Relaxed structures from a DFT study of a vacancy of Zr in HfZrO4 (Pc)

They can include metastable forms and reference structures, such as a clean host or a free molecule. Learned potentials proposed many of the starting structures, and made any amorphous part.

A periodic cell (Hf24O96Zr23), relaxed in HSE06:
143
Lattice="-5.2731 -10.1022 5.0861 -5.25 5.0511 -10.1482 5.2808 -5.0511 -10.1641" pbc="T T T"
O -0.563 -2.139 -17.537
O -1.388 -4.896 -16.459
O -1.462 0.301 -16.378
O -0.765 -2.256 -16.131
Hf -2.466 -1.108 -15.266
Hf -2.434 -6.286 -15.177
Hf 0.231 -3.959 -15.207
O -3.781 -5.214 -13.954
O -3.795 -0.169 -13.958
O -1.148 -4.912 -13.94
O -1.169 0.164 -13.92
O -1.851 -2.23 -13.554
O 0.723 -2.872 -13.476
O -4.546 -7.883 -13.434
O -1.88 -7.277 -13.429
O -4.531 -2.867 -13.417
Zr -2.815 -8.985 -12.662
Zr -0.146 -6.269 -12.655
Zr -5.398 -6.237 -12.652
Zr -2.747 -3.852 -12.694
Zr 2.501 -3.856 -12.704
Zr -0.137 -1.191 -12.684
Zr -2.752 1.199 -12.673
O 3.865 -4.915 -11.494
O -1.328 -9.912 -11.422
O -4.031 -5.185 -11.41
O 1.256 -5.234 -11.412
O -1.398 -4.873 -11.411
O -4.034 -0.222 -11.421
O -1.425 0.173 -11.383
O -3.896 -10.226 -11.344
O -3.376 -7.83 -10.91
O -3.332 -2.819 -10.896
O 1.896 -2.843 -10.92
O -5.979 -2.167 -10.875
O -0.75 -2.201 -10.881
O -3.401 2.197 -10.852
O -5.963 -7.211 -10.85
O -0.699 -7.234 -10.847
Hf -5.132 1.105 -10.292
Hf -2.481 -11.233 -10.197
Hf -5.077 -8.983 -10.205
Hf 2.854 -6.134 -10.154
Hf -5.071 -3.854 -10.153
Hf 0.187 -3.886 -10.154
Hf 0.21 -8.923 -10.147
Hf -2.463 -6.223 -10.144
Hf -2.443 -1.161 -10.108
O 3.881 -4.697 -9.017
O -1.204 -9.921 -8.89
O 1.391 -5.294 -8.878
O -3.823 -5.19 -8.877
O -6.439 -4.847 -8.87
O -1.205 -4.842 -8.874
O -1.138 0.153 -8.857
O -6.453 0.267 -8.866
O -3.838 -10.305 -8.849
O -3.847 0.16 -8.849
O -1.921 -12.299 -8.378
O -4.544 -7.915 -8.358
O 0.722 -2.885 -8.382
O -4.508 -2.761 -8.395
O 0.786 -7.922 -8.341
O -7.202 -7.22 -8.33
O -1.907 -7.233 -8.344
O -7.177 -2.147 -8.345
O -1.936 -2.14 -8.315
O 3.399 -7.19 -8.01
Zr -0.193 -11.321 -7.6
Zr -2.8 -8.924 -7.607
Zr -5.412 -6.251 -7.616
Zr -0.157 -6.232 -7.621
Zr -8.053 -3.858 -7.593
Zr -2.772 -3.862 -7.601
Zr 2.548 -3.913 -7.622
Zr -5.432 -1.166 -7.587
Zr -0.087 -1.225 -7.608
Zr 2.409 -9.024 -7.543
Zr -2.614 1.17 -7.478
O -9.31 -5.233 -6.362
O -4.058 -10.28 -6.323
O 1.204 -10.294 -6.333
O -1.423 -9.933 -6.331
O -4.046 -5.237 -6.342
O 1.211 -5.227 -6.34
O -6.673 -4.855 -6.331
O -1.408 -4.873 -6.344
O -4.003 -0.223 -6.325
O -1.361 0.131 -6.31
O -0.736 -12.328 -5.812
O -3.353 -7.905 -5.8
O 1.892 -7.914 -5.789
O -5.997 -7.266 -5.823
O -0.718 -7.247 -5.799
O -3.341 -2.888 -5.781
O -8.623 -2.831 -5.841
O 1.871 -2.809 -5.788
O -5.962 -2.208 -5.816
O -0.722 -2.216 -5.802
O -3.401 2.175 -5.833
Hf -5.084 -8.923 -5.07
Hf 0.178 -8.923 -5.064
Hf -7.736 -6.206 -5.081
Hf -2.449 -6.228 -5.08
Hf -5.09 -3.901 -5.065
Hf 0.194 -3.87 -5.068
Hf 0.176 -14.028 -4.999
Hf -2.438 -11.301 -5.05
Hf -2.435 -1.229 -5.048
O -8.977 -5.096 -3.911
O -3.813 -10.276 -3.805
O -1.18 -9.918 -3.798
O -3.806 -5.23 -3.804
O -6.402 -4.94 -3.805
O -1.189 -4.884 -3.813
O -3.817 -0.188 -3.804
O -1.182 0.164 -3.826
O -4.576 -7.92 -3.275
O -7.307 -7.252 -3.277
O -1.926 -7.24 -3.274
O -4.545 -2.877 -3.259
O -1.915 -2.192 -3.253
O -1.95 -12.226 -3.21
O 0.686 -2.902 -3.218
Zr -0.159 -6.263 -2.567
Zr -2.781 -8.932 -2.541
Zr -5.406 -6.236 -2.522
Zr -2.802 -3.858 -2.528
Zr -0.134 -1.17 -2.538
O -4.036 -10.266 -1.263
O -1.413 -9.879 -1.251
O -4.028 -5.242 -1.255
O -1.402 -4.867 -1.277
O -6.062 -7.316 -0.799
O -3.369 -7.884 -0.733
O -3.33 -2.855 -0.689
O -0.723 -2.182 -0.617
Hf -2.442 -11.28 -0.006
Hf -5.076 -8.925 0.015
Hf -2.467 -6.238 0.005
O -3.834 -10.285 1.265
O -3.863 -5.267 1.278
O -4.564 -7.916 1.783

A periodic cell (Hf24O96Zr23, charge -4), relaxed in HSE06:
143
Lattice="-5.2731 -10.1022 5.0861 -5.25 5.0511 -10.1482 5.2808 -5.0511 -10.1641" pbc="T T T"
O -1.376 -4.856 -16.486
O -1.447 0.291 -16.402
O -0.698 -2.169 -15.494
Hf -2.434 -6.229 -15.222
Hf 0.21 -3.847 -15.19
Hf -2.373 -1.148 -15.236
O -3.804 -5.216 -13.955
O -3.814 -0.175 -13.965
O -1.184 -4.86 -13.937
O -1.183 0.209 -13.921
O -4.563 -7.891 -13.41
O -1.905 -7.228 -13.426
O -4.56 -2.872 -13.403
O 0.711 -2.939 -13.299
O -2.005 -2.103 -13.227
Zr -2.786 -8.957 -12.667
Zr -5.409 -6.242 -12.658
Zr -0.138 -6.236 -12.678
Zr -2.78 -3.856 -12.658
Zr 2.507 -3.879 -12.675
Zr -0.159 -1.209 -12.707
Zr -2.772 1.174 -12.688
O 3.898 -4.903 -11.482
O -3.865 -10.228 -11.363
O -1.317 -9.89 -11.428
O -4.045 -5.201 -11.404
O 1.232 -5.225 -11.413
O -1.407 -4.867 -11.4
O -4.023 -0.171 -11.406
O -1.386 0.193 -11.404
O -3.376 -7.84 -10.895
O -0.714 -7.234 -10.858
O -5.963 -2.199 -10.87
O -3.316 2.208 -10.9
O -5.956 -7.223 -10.843
O -3.341 -2.874 -10.813
O 1.955 -2.877 -10.837
O -0.679 -2.187 -10.83
Hf -2.466 -11.248 -10.193
Hf -5.079 -9.02 -10.227
Hf 0.202 -8.929 -10.156
Hf -2.432 -1.177 -10.155
Hf -2.456 -6.231 -10.144
Hf 2.881 -6.226 -10.096
Hf -5.091 -3.874 -10.124
Hf 0.204 -3.885 -10.139
Hf -5.046 1.238 -10.071
O 3.886 -4.684 -9.011
O -3.85 -10.321 -8.864
O -1.216 -9.932 -8.894
O 1.378 -5.296 -8.881
O -3.829 -5.243 -8.875
O -6.452 -4.885 -8.868
O -1.205 -4.865 -8.875
O -3.814 -0.294 -8.878
O -6.44 0.125 -8.892
O -1.183 0.171 -8.894
O 3.252 -7.353 -8.487
O -4.457 2.068 -8.395
O -1.934 -12.279 -8.311
O 0.64 -7.966 -8.317
O -4.556 -7.942 -8.343
O -7.197 -7.22 -8.321
O -1.947 -7.231 -8.333
O -4.572 -2.909 -8.299
O 0.722 -2.885 -8.344
O -7.181 -2.207 -8.347
O -1.915 -2.196 -8.335
Zr -0.159 -11.299 -7.598
Zr -2.803 -8.939 -7.617
Zr 2.505 -8.889 -7.622
Zr -5.411 -6.269 -7.609
Zr -0.149 -6.243 -7.619
Zr -8.064 -3.868 -7.59
Zr -2.782 -3.873 -7.607
Zr 2.538 -3.927 -7.632
Zr -5.399 -1.179 -7.605
Zr -0.146 -1.194 -7.621
Zr -2.857 1.236 -7.616
O -9.313 -5.245 -6.361
O 1.215 -5.224 -6.36
O -4.043 -10.3 -6.335
O 1.21 -10.288 -6.328
O -1.413 -9.92 -6.334
O -4.039 -5.248 -6.328
O -6.676 -4.862 -6.323
O -1.415 -4.878 -6.337
O -4.027 -0.202 -6.336
O -1.378 0.171 -6.349
O -0.706 -12.3 -5.781
O -3.335 -7.919 -5.798
O 1.926 -7.89 -5.809
O -5.952 -7.247 -5.798
O -0.708 -7.241 -5.782
O -3.339 -2.863 -5.802
O -8.622 -2.819 -5.84
O 1.896 -2.829 -5.784
O -5.975 -2.191 -5.784
O -0.721 -2.204 -5.821
O -3.311 2.147 -5.724
Hf -2.431 -11.299 -5.052
Hf -5.085 -8.942 -5.075
Hf 0.202 -8.92 -5.076
Hf -2.441 -6.233 -5.066
Hf -5.074 -3.873 -5.07
Hf 0.203 -3.872 -5.09
Hf -2.448 -1.155 -5.101
Hf 0.172 -14.034 -5.01
Hf -7.713 -6.214 -5.044
O -8.939 -5.049 -3.923
O -3.825 -10.275 -3.816
O -1.184 -9.908 -3.807
O -3.785 -5.213 -3.799
O -6.376 -4.894 -3.8
O -1.172 -4.878 -3.816
O -3.816 -0.201 -3.793
O -1.195 0.18 -3.839
O -4.539 -7.922 -3.278
O -7.156 -7.212 -3.254
O -1.924 -7.23 -3.262
O -4.56 -2.863 -3.273
O 0.712 -2.873 -3.285
O -1.92 -2.189 -3.314
O -1.956 -12.211 -3.196
Zr -0.155 -1.182 -2.557
Zr -2.778 -8.924 -2.54
Zr -5.389 -6.234 -2.526
Zr -0.141 -6.211 -2.527
Zr -2.771 -3.841 -2.513
O -4.04 -10.281 -1.279
O -4.022 -5.246 -1.25
O -1.434 -4.898 -1.278
O -1.419 -9.9 -1.247
O -3.396 -2.839 -0.765
O -0.737 -2.23 -0.797
O -3.354 -7.908 -0.738
O -5.985 -7.236 -0.723
Hf -2.448 -11.295 0.002
Hf -5.099 -8.929 -0.02
Hf -2.452 -6.226 0.005
O -3.839 -10.272 1.247
O -3.837 -5.234 1.268
O -4.58 -7.916 1.788

A periodic cell (Hf24O96Zr23, charge -3, net moment 1 μB), relaxed in HSE06:
143
Lattice="-5.2731 -10.1022 5.0861 -5.25 5.0511 -10.1482 5.2808 -5.0511 -10.1641" pbc="T T T"
Zr -0.048 -1.197 -17.697
O -1.227 -4.914 -16.453
O -1.343 0.225 -16.483
O -0.651 -2.147 -15.89
O -3.32 -2.89 -15.505
Hf -2.437 -6.134 -15.319
Hf 0.177 -3.917 -15.278
Hf -2.416 -1.211 -15.201
O -1.208 -4.843 -13.953
O -3.826 -0.188 -13.959
O -3.816 -5.272 -13.918
O -1.183 0.198 -13.943
O -1.923 -7.222 -13.465
O -4.565 -7.953 -13.385
O 0.706 -2.875 -13.411
O -1.921 -2.11 -13.296
O -4.631 -2.945 -13.25
Zr -2.74 -8.883 -12.68
Zr -5.391 -6.225 -12.679
Zr -0.18 -6.246 -12.706
Zr -2.798 -3.847 -12.709
Zr 2.482 -3.845 -12.714
Zr -0.128 -1.183 -12.678
Zr -2.775 1.168 -12.687
O -3.995 -10.26 -11.383
O -1.394 -9.942 -11.429
O -4.029 -5.229 -11.396
O 1.213 -5.233 -11.445
O 3.841 -4.877 -11.431
O -1.405 -4.844 -11.423
O -4.028 -0.2 -11.412
O -1.394 0.205 -11.397
O -0.757 -7.265 -10.952
O -3.352 -7.894 -10.872
O 1.919 -2.851 -10.902
O -6 -2.208 -10.885
O -3.332 2.195 -10.887
O -5.965 -7.225 -10.844
O -3.314 -2.865 -10.824
O -0.674 -2.157 -10.829
Hf -2.439 -6.213 -10.157
Hf 2.773 -6.229 -10.224
Hf 0.19 -3.869 -10.158
Hf -5.083 1.154 -10.151
Hf -2.434 -11.269 -10.145
Hf -5.084 -8.921 -10.139
Hf 0.237 -8.932 -10.107
Hf -5.073 -3.848 -10.144
Hf -2.425 -1.174 -10.14
O -6.329 0.039 -9.001
O -3.841 -10.289 -8.872
O -1.261 -9.862 -8.888
O -3.829 -5.229 -8.886
O 1.46 -5.158 -8.939
O -6.452 -4.875 -8.884
O -1.186 -4.868 -8.903
O 4.09 -4.941 -8.875
O -3.749 -0.139 -8.889
O -1.148 0.174 -8.873
O 0.647 -7.797 -8.51
O -1.917 -12.281 -8.367
O -4.57 -7.928 -8.327
O -7.194 -7.237 -8.328
O -1.978 -7.195 -8.33
O 3.321 -6.923 -8.292
O -4.548 -2.863 -8.341
O 0.721 -2.863 -8.335
O -7.216 -2.195 -8.322
O -1.908 -2.169 -8.32
O -4.582 2.17 -8.336
Zr -0.097 -11.225 -7.625
Zr -2.777 -8.915 -7.614
Zr -0.121 -6.272 -7.641
Zr -5.415 -6.234 -7.613
Zr -8.059 -3.853 -7.573
Zr -2.787 -3.861 -7.621
Zr 2.507 -3.895 -7.608
Zr -0.119 -1.185 -7.601
Zr -5.441 -1.131 -7.596
Zr -2.747 1.177 -7.602
O -1.416 -9.939 -6.355
O 1.258 -5.263 -6.354
O -4.038 -5.234 -6.359
O -3.958 -0.208 -6.354
O 1.168 -10.395 -6.255
O -4.034 -10.276 -6.319
O -9.323 -5.255 -6.301
O -6.683 -4.904 -6.338
O -1.399 -4.846 -6.344
O -1.375 0.193 -6.331
O -0.742 -12.339 -5.774
O -3.342 -7.908 -5.789
O -0.701 -7.264 -5.834
O -5.964 -7.243 -5.783
O -8.611 -2.886 -5.758
O -3.333 -2.87 -5.793
O 1.926 -2.868 -5.798
O -6.019 -2.26 -5.834
O -0.695 -2.192 -5.787
O -3.358 2.212 -5.83
Hf 0.196 -13.967 -5.064
Hf -2.426 -11.285 -5.072
Hf 0.245 -8.952 -5.085
Hf -5.068 -8.921 -5.057
Hf -7.716 -6.236 -5.062
Hf -2.426 -6.228 -5.106
Hf -5.089 -3.872 -5.091
Hf 0.193 -3.899 -5.09
Hf -2.437 -1.175 -5.08
O -3.802 -10.276 -3.786
O -1.189 -9.945 -3.81
O -9.057 -5.23 -3.767
O -3.823 -5.244 -3.847
O -6.443 -4.872 -3.807
O -1.196 -4.881 -3.833
O -3.837 -0.171 -3.83
O -1.199 0.168 -3.811
O -1.918 -12.311 -3.259
O -7.189 -7.238 -3.273
O -1.944 -7.229 -3.297
O -4.565 -2.862 -3.306
O 0.696 -2.881 -3.27
O -1.929 -2.176 -3.269
O -4.56 -7.925 -3.245
Zr -2.794 -3.887 -2.572
Zr -2.771 -8.9 -2.511
Zr -0.178 -6.253 -2.514
Zr -5.407 -6.221 -2.526
Zr -0.162 -1.193 -2.528
O -1.416 -9.93 -1.263
O -4.024 -5.207 -1.329
O -1.421 -4.856 -1.302
O -4.033 -10.286 -1.236
O -3.361 -2.846 -0.786
O -3.352 -7.904 -0.7
O -5.989 -7.251 -0.723
O -0.742 -2.204 -0.717
Hf -2.456 -11.278 0.014
Hf -5.072 -8.907 0.036
Hf -2.478 -6.164 0.072
O -4.045 -5.416 1.148
O -3.832 -10.299 1.291
O -4.604 -7.986 1.879

A periodic cell (Hf24O96Zr23), relaxed in HSE06:
143
Lattice="-5.2731 -10.1022 5.0861 -5.25 5.0511 -10.1482 5.2808 -5.0511 -10.1641" pbc="T T T"
O -0.877 -2.483 -17.612
O -1.4 -4.934 -16.434
O -1.459 0.271 -16.4
O -0.69 -2.311 -16.213
Hf -2.436 -6.31 -15.162
Hf 0.216 -3.98 -15.19
Hf -2.461 -1.089 -15.245
O -3.783 -5.199 -13.957
O -3.791 -0.151 -13.956
O -1.156 -4.918 -13.923
O -1.17 0.169 -13.933
O -1.85 -2.23 -13.568
O 0.697 -2.863 -13.467
O -4.561 -7.887 -13.424
O -1.892 -7.278 -13.413
O -4.52 -2.831 -13.442
Zr 2.47 -3.814 -12.751
Zr -0.161 -6.284 -12.656
Zr -2.755 -3.843 -12.683
Zr -0.147 -1.171 -12.679
Zr -2.816 -8.989 -12.65
Zr -5.405 -6.237 -12.648
Zr -2.784 1.214 -12.647
O 3.848 -4.845 -11.542
O -1.325 -9.888 -11.416
O -4.047 -5.18 -11.411
O 1.22 -5.186 -11.444
O -1.421 -4.87 -11.399
O -4.068 -0.16 -11.396
O -1.439 0.175 -11.402
O -3.896 -10.233 -11.341
O -3.382 -7.828 -10.904
O -5.976 -7.221 -10.855
O -3.361 -2.803 -10.907
O 1.895 -2.836 -10.918
O -5.992 -2.17 -10.866
O -0.76 -2.196 -10.899
O -0.699 -7.224 -10.837
O -3.419 2.209 -10.802
Hf 2.771 -6.051 -10.302
Hf -2.474 -11.224 -10.187
Hf -5.076 -8.981 -10.205
Hf -5.164 1.196 -10.163
Hf 0.214 -8.919 -10.144
Hf -2.466 -6.222 -10.137
Hf -5.087 -3.859 -10.143
Hf 0.157 -3.845 -10.147
Hf -2.482 -1.136 -10.112
O 3.869 -4.814 -9.021
O -1.202 -9.894 -8.878
O 1.398 -5.289 -8.896
O -3.824 -5.201 -8.877
O -6.452 -4.862 -8.87
O -1.201 -4.847 -8.868
O -3.858 -0.031 -8.857
O -6.554 0.23 -8.858
O -1.177 0.169 -8.884
O -3.841 -10.297 -8.845
O -4.541 -7.908 -8.357
O 0.908 -7.877 -8.365
O 0.714 -2.872 -8.377
O -4.538 -2.814 -8.363
O -1.931 -12.253 -8.347
O -7.213 -7.222 -8.321
O -1.877 -7.241 -8.341
O -7.194 -2.17 -8.342
O -1.939 -2.164 -8.34
O -4.954 2.155 -8.084
Zr -0.197 -11.326 -7.598
Zr -2.8 -8.92 -7.6
Zr -5.423 -6.252 -7.608
Zr -0.149 -6.227 -7.624
Zr -8.072 -3.867 -7.588
Zr -2.779 -3.863 -7.597
Zr 2.542 -3.915 -7.631
Zr -5.445 -1.187 -7.594
Zr -0.13 -1.192 -7.626
Zr 2.41 -9.076 -7.517
Zr -2.775 1.214 -7.495
O -9.338 -5.237 -6.353
O -1.423 0.172 -6.362
O -4.064 -10.271 -6.321
O 1.217 -10.273 -6.336
O -1.417 -9.925 -6.323
O -4.047 -5.247 -6.336
O 1.213 -5.22 -6.346
O -6.688 -4.863 -6.326
O -1.402 -4.871 -6.335
O -4.045 -0.235 -6.31
O 1.943 -7.874 -5.862
O -0.726 -12.312 -5.789
O -3.347 -7.9 -5.792
O -6.009 -7.269 -5.814
O -0.7 -7.248 -5.809
O -3.341 -2.887 -5.784
O -8.643 -2.833 -5.839
O 1.876 -2.82 -5.793
O -5.974 -2.228 -5.803
O -0.729 -2.191 -5.809
O -3.335 2.131 -5.703
Hf -2.44 -11.296 -5.053
Hf -5.096 -8.92 -5.062
Hf -7.741 -6.199 -5.054
Hf -2.442 -6.228 -5.068
Hf -5.085 -3.908 -5.062
Hf 0.188 -3.851 -5.076
Hf -2.449 -1.202 -5.075
Hf 0.154 -14.039 -4.984
Hf 0.178 -8.908 -5.048
O -8.974 -5.071 -3.909
O -1.204 0.179 -3.86
O -3.821 -10.273 -3.804
O -1.176 -9.912 -3.796
O -3.794 -5.229 -3.796
O -6.398 -4.939 -3.798
O -1.178 -4.873 -3.798
O -3.829 -0.199 -3.799
O -4.577 -7.916 -3.273
O -1.917 -7.235 -3.267
O -4.554 -2.882 -3.26
O -1.928 -2.172 -3.263
O -1.944 -12.253 -3.234
O -7.294 -7.238 -3.235
O 0.68 -2.873 -3.233
Zr -0.154 -1.153 -2.56
Zr -2.79 -8.922 -2.536
Zr -5.407 -6.235 -2.509
Zr -0.155 -6.228 -2.527
Zr -2.787 -3.849 -2.527
O -4.063 -10.266 -1.268
O -1.431 -9.891 -1.25
O -4.024 -5.222 -1.246
O -1.413 -4.841 -1.242
O -3.376 -7.888 -0.742
O -6.025 -7.257 -0.749
O -3.359 -2.816 -0.723
O -0.802 -2.15 -0.641
Hf -2.459 -11.282 -0.001
Hf -5.099 -8.916 -0.006
Hf -2.48 -6.232 0.004
O -3.851 -10.283 1.262
O -3.897 -5.282 1.291
O -4.587 -7.927 1.786

A periodic cell (Hf24O96Zr23, charge -1, net moment 1 μB), relaxed in HSE06:
143
Lattice="-5.2731 -10.1022 5.0861 -5.25 5.0511 -10.1482 5.2808 -5.0511 -10.1641" pbc="T T T"
O -1.39 -4.869 -16.467
O -1.448 0.278 -16.394
O -0.717 -2.185 -15.51
Hf -2.432 -6.266 -15.176
Hf 0.192 -3.851 -15.179
Hf -2.379 -1.158 -15.218
O -3.809 -5.221 -13.959
O -3.818 -0.17 -13.952
O -1.191 -4.869 -13.926
O -1.189 0.219 -13.902
O -4.555 -7.892 -13.422
O -1.888 -7.255 -13.426
O -4.56 -2.879 -13.419
O 0.698 -2.928 -13.308
O -2.004 -2.107 -13.234
Zr -2.81 -8.977 -12.667
Zr -5.406 -6.241 -12.651
Zr -0.153 -6.241 -12.676
Zr -2.776 -3.856 -12.65
Zr 2.49 -3.853 -12.713
Zr -0.174 -1.197 -12.689
Zr -2.769 1.183 -12.678
O 3.88 -4.876 -11.516
O -3.884 -10.228 -11.367
O -1.321 -9.898 -11.425
O -4.041 -5.189 -11.4
O 1.256 -5.236 -11.417
O -1.395 -4.866 -11.392
O -4.046 -0.203 -11.404
O -1.422 0.198 -11.367
O -3.371 -7.836 -10.901
O 1.935 -2.873 -10.859
O -5.981 -2.18 -10.879
O -5.961 -7.222 -10.844
O -0.693 -7.228 -10.85
O -3.342 -2.842 -10.82
O -0.717 -2.166 -10.794
O -3.42 2.212 -10.84
Hf -5.157 1.159 -10.272
Hf -2.482 -11.226 -10.205
Hf -5.081 -9.008 -10.215
Hf 0.211 -8.92 -10.157
Hf 2.841 -6.116 -10.239
Hf -2.453 -6.231 -10.131
Hf -5.082 -3.856 -10.132
Hf 0.194 -3.87 -10.146
Hf -2.449 -1.15 -10.11
O 3.888 -4.74 -9.03
O -3.853 -10.313 -8.862
O -1.209 -9.91 -8.892
O 1.42 -5.324 -8.881
O -3.818 -5.201 -8.867
O -6.439 -4.863 -8.862
O -1.192 -4.845 -8.865
O -3.855 0.14 -8.854
O -6.484 0.181 -8.892
O -1.151 0.162 -8.851
O -1.938 -12.277 -8.362
O -4.54 -7.917 -8.355
O -4.535 -2.787 -8.356
O 0.819 -7.914 -8.343
O 3.66 -7.317 -8.345
O -7.21 -7.213 -8.307
O -1.894 -7.242 -8.338
O 0.717 -2.909 -8.35
O -7.187 -2.174 -8.341
O -1.959 -2.129 -8.295
O -5.613 2.434 -8.297
Zr -0.204 -11.324 -7.609
Zr -2.809 -8.933 -7.613
Zr -5.414 -6.26 -7.607
Zr -0.142 -6.225 -7.612
Zr -8.057 -3.861 -7.589
Zr -2.776 -3.861 -7.595
Zr 2.556 -3.934 -7.62
Zr -5.421 -1.157 -7.577
Zr -0.1 -1.233 -7.608
Zr 2.395 -9.042 -7.537
Zr -2.638 1.162 -7.478
O -9.319 -5.233 -6.368
O 1.22 -5.227 -6.353
O -4.059 -10.291 -6.331
O 1.213 -10.286 -6.346
O -1.418 -9.925 -6.332
O -4.048 -5.239 -6.334
O -1.41 -4.879 -6.342
O -6.675 -4.847 -6.323
O -4.001 -0.208 -6.343
O -1.357 0.144 -6.323
O -0.719 -12.306 -5.801
O -3.353 -7.91 -5.8
O 1.915 -7.906 -5.832
O -5.992 -7.257 -5.801
O -0.71 -7.245 -5.79
O -3.349 -2.887 -5.779
O -8.621 -2.823 -5.832
O 1.886 -2.819 -5.79
O -5.964 -2.187 -5.794
O -0.725 -2.213 -5.805
O -3.356 2.167 -5.788
Hf -5.088 -8.935 -5.071
Hf 0.174 -8.922 -5.058
Hf -7.739 -6.206 -5.077
Hf -2.451 -6.229 -5.075
Hf -5.092 -3.893 -5.061
Hf 0.206 -3.879 -5.081
Hf -2.461 -1.203 -5.067
Hf 0.173 -14.026 -5.005
Hf -2.439 -11.302 -5.049
O -8.976 -5.085 -3.919
O -3.819 -10.28 -3.808
O -1.192 -9.916 -3.8
O -3.807 -5.223 -3.802
O -6.405 -4.933 -3.801
O -1.192 -4.878 -3.816
O -3.826 -0.198 -3.793
O -1.197 0.176 -3.849
O -4.58 -7.922 -3.271
O -7.32 -7.242 -3.259
O -1.934 -7.234 -3.27
O -4.559 -2.875 -3.251
O 0.697 -2.887 -3.252
O -1.932 -2.184 -3.288
O -1.947 -12.237 -3.211
Zr -0.15 -6.244 -2.567
Zr -0.144 -1.167 -2.575
Zr -2.784 -8.932 -2.539
Zr -5.405 -6.233 -2.521
Zr -2.793 -3.846 -2.535
O -4.04 -10.276 -1.269
O -4.025 -5.244 -1.254
O -1.406 -4.868 -1.278
O -1.42 -9.892 -1.248
O -6.039 -7.29 -0.78
O -0.774 -2.189 -0.788
O -3.365 -7.898 -0.734
O -3.342 -2.857 -0.704
Hf -2.442 -11.292 0.001
Hf -5.076 -8.924 0.003
Hf -2.459 -6.244 0.004
O -3.833 -10.274 1.252
O -3.875 -5.274 1.281
O -4.581 -7.921 1.788

A periodic cell (Hf24O96Zr23, charge -2), relaxed in HSE06:
143
Lattice="-5.2731 -10.1022 5.0861 -5.25 5.0511 -10.1482 5.2808 -5.0511 -10.1641" pbc="T T T"
O -1.382 -4.87 -16.468
O -1.446 0.282 -16.385
O -0.709 -2.177 -15.502
Hf -2.436 -6.254 -15.187
Hf 0.194 -3.846 -15.178
Hf -2.374 -1.153 -15.213
O -3.801 -5.215 -13.953
O -1.185 -4.867 -13.924
O -3.809 -0.164 -13.943
O -1.183 0.218 -13.892
O -4.554 -7.884 -13.413
O -1.889 -7.248 -13.424
O -4.548 -2.867 -13.425
O 0.703 -2.928 -13.301
O -1.999 -2.107 -13.23
Zr -2.798 -8.964 -12.657
Zr -0.141 -6.239 -12.671
Zr 2.496 -3.857 -12.698
Zr -0.17 -1.2 -12.682
Zr -2.785 1.182 -12.655
Zr -5.405 -6.239 -12.649
Zr -2.773 -3.852 -12.645
O 3.883 -4.88 -11.499
O -3.874 -10.223 -11.357
O -1.318 -9.896 -11.419
O -4.041 -5.19 -11.397
O 1.255 -5.233 -11.407
O -1.395 -4.866 -11.389
O -4.045 -0.201 -11.384
O -1.417 0.199 -11.363
O -3.373 -7.832 -10.892
O -0.702 -7.232 -10.852
O 1.941 -2.867 -10.852
O -5.983 -2.204 -10.888
O -5.959 -7.226 -10.838
O -3.341 -2.845 -10.817
O -0.71 -2.168 -10.795
O -3.427 2.212 -10.828
Hf -2.475 -11.229 -10.195
Hf -5.079 -9.013 -10.209
Hf 0.218 -8.919 -10.155
Hf 2.879 -6.149 -10.187
Hf -5.204 1.213 -10.186
Hf -2.447 -6.231 -10.129
Hf -5.082 -3.864 -10.126
Hf 0.202 -3.872 -10.145
Hf -2.462 -1.14 -10.11
O 3.899 -4.723 -9.018
O -3.845 -10.313 -8.855
O -1.198 -9.914 -8.886
O 1.424 -5.317 -8.872
O -3.811 -5.211 -8.862
O -6.43 -4.884 -8.86
O -1.184 -4.85 -8.861
O -6.47 0.068 -8.887
O -1.147 0.165 -8.852
O -3.825 0.083 -8.845
O 3.609 -7.461 -8.545
O -5.489 2.423 -8.479
O 0.723 -2.904 -8.35
O -4.532 -2.811 -8.355
O -1.933 -12.275 -8.344
O -4.537 -7.921 -8.346
O 0.813 -7.91 -8.349
O -7.209 -7.219 -8.297
O -1.892 -7.243 -8.335
O -7.181 -2.227 -8.344
O -1.954 -2.138 -8.298
Zr -0.177 -11.311 -7.597
Zr 2.474 -8.991 -7.583
Zr -2.801 -8.933 -7.608
Zr -5.412 -6.268 -7.599
Zr -0.13 -6.23 -7.61
Zr -8.057 -3.874 -7.581
Zr -2.771 -3.866 -7.596
Zr 2.559 -3.934 -7.619
Zr -5.411 -1.178 -7.571
Zr -0.103 -1.231 -7.614
Zr -2.666 1.165 -7.487
O -9.327 -5.244 -6.362
O -4.052 -10.289 -6.327
O 1.225 -10.282 -6.341
O -1.411 -9.92 -6.329
O -4.045 -5.243 -6.326
O 1.221 -5.223 -6.346
O -6.676 -4.855 -6.316
O -1.409 -4.878 -6.332
O -4.009 -0.203 -6.334
O -1.367 0.155 -6.332
O -0.711 -12.301 -5.793
O -3.346 -7.907 -5.796
O 1.937 -7.893 -5.846
O -5.992 -7.26 -5.792
O -0.701 -7.247 -5.792
O -3.357 -2.876 -5.799
O -8.624 -2.82 -5.835
O 1.889 -2.819 -5.797
O -5.972 -2.196 -5.788
O -0.724 -2.209 -5.818
O -3.347 2.164 -5.773
Hf -5.084 -8.936 -5.068
Hf 0.2 -8.921 -5.069
Hf -7.746 -6.213 -5.066
Hf -2.44 -6.231 -5.063
Hf -5.086 -3.894 -5.056
Hf 0.208 -3.873 -5.078
Hf -2.465 -1.196 -5.081
Hf 0.179 -14.024 -5.002
Hf -2.429 -11.298 -5.047
O -8.947 -5.049 -3.922
O -1.201 0.182 -3.851
O -3.812 -10.275 -3.808
O -1.178 -9.911 -3.801
O -3.788 -5.213 -3.795
O -6.388 -4.937 -3.794
O -1.173 -4.881 -3.802
O -3.821 -0.197 -3.789
O -4.575 -7.918 -3.272
O -7.318 -7.241 -3.251
O -1.93 -7.235 -3.266
O -4.559 -2.869 -3.261
O 0.712 -2.87 -3.278
O -1.932 -2.195 -3.339
O -1.946 -12.229 -3.206
Zr -0.155 -1.167 -2.588
Zr -2.777 -8.93 -2.536
Zr -5.397 -6.231 -2.514
Zr -0.136 -6.234 -2.54
Zr -2.778 -3.833 -2.518
O -4.046 -10.28 -1.271
O -1.423 -4.875 -1.253
O -1.425 -9.902 -1.244
O -4.027 -5.252 -1.248
O -0.813 -2.218 -0.905
O -6.031 -7.282 -0.77
O -3.368 -7.91 -0.741
O -3.375 -2.843 -0.74
Hf -2.442 -11.3 0.008
Hf -5.076 -8.923 0
Hf -2.457 -6.256 0.013
O -3.829 -10.267 1.248
O -3.848 -5.254 1.282
O -4.579 -7.914 1.782
